Relaxed point defects in ThB2O5 (P3121)

Each is one defect in a periodic cell, named by the atoms that it adds and removes. Nearby atoms may have rearranged, and its site needn't be the most stable one. Unless it was free, the lattice is the bulk crystal's, which may come from another functional.

One interstitial H atom (B18HO45Th9, net moment 1 μB), relaxed in r2SCAN with the lattice free:
73
Lattice="3.2714 -5.6474 -6.45 -6.512 0.0216 -6.4534 0.0175 0.0418 -19.3777" pbc="T T T"
O -3.111 -5.252 -29.061
Th -4.527 -3.332 -27.989
B -0.537 -5.507 -26.943
O -1.446 -4.667 -26.096
B -2.868 -4.931 -25.83
O -3.381 -3.576 -25.583
O 1.586 -4.496 -23.954
B 2.511 -5.609 -23.694
O -4.341 -2.22 -23.748
Th -0.651 -5.6 -23.639
O -1.063 -3.33 -23.614
O -3.052 -5.302 -22.586
B -1.321 -2.332 -22.602
O -0.088 -1.974 -21.787
O -2.297 -2.646 -21.594
Th -4.528 -3.316 -21.499
O 0.225 -4.876 -21.428
O -4.713 -0.746 -21.338
O 2.917 -5.601 -20.445
H -3.725 -1.894 -19.946
O -1.432 -4.773 -19.576
O -3.051 -0.618 -19.484
Th -1.273 -2.268 -19.374
B -2.869 -5.023 -19.331
O 0.895 -2.975 -19.285
O -3.356 -3.688 -19.032
B 1.912 -3.255 -18.288
O 0.179 -0.276 -18.302
O -6.302 -0.236 -18.3
O 1.62 -4.505 -17.469
O -4.343 -2.244 -17.296
B 2.547 -5.616 -17.219
O -1.062 -3.341 -17.14
O -1.671 -1.092 -16.996
B -1.34 -2.327 -16.15
O -3.037 -5.326 -16.129
O -0.12 -1.945 -15.322
Th -4.532 -3.351 -15.06
O -2.339 -2.616 -15.147
B 0.359 -0.577 -15.09
O 0.225 -4.892 -14.98
O -4.7 -0.853 -14.825
B -3.777 0.017 -13.98
O -1.452 -4.754 -13.152
O -3.025 -0.725 -12.998
B -2.884 -5 -12.911
Th -1.283 -2.248 -12.911
O 0.892 -3.05 -12.8
O -3.388 -3.638 -12.674
B 1.911 -3.316 -11.804
O 1.608 -4.538 -10.957
Th -0.649 -5.629 -10.769
O -4.336 -2.267 -10.837
O -1.109 -3.356 -10.688
Th -3.89 0.016 -10.745
O -1.64 -1.096 -10.534
B -1.35 -2.34 -9.691
O -0.122 -1.99 -8.869
O -2.361 -2.603 -8.692
B -6.128 -0.634 -8.603
B 0.376 -0.634 -8.611
O 0.213 -4.843 -8.541
O -4.699 -0.874 -8.351
B -3.783 0.021 -7.53
O -0.343 -0.009 -7.526
Th -1.291 -2.233 -6.458
O -3.035 -0.701 -6.524
O 0.904 -2.984 -6.391
B 1.897 -3.288 -5.39
O 0.157 -0.362 -5.367
B -0.741 -0.019 -4.278
O -1.673 -1.123 -4.02
O -0.363 -0.028 -1.081
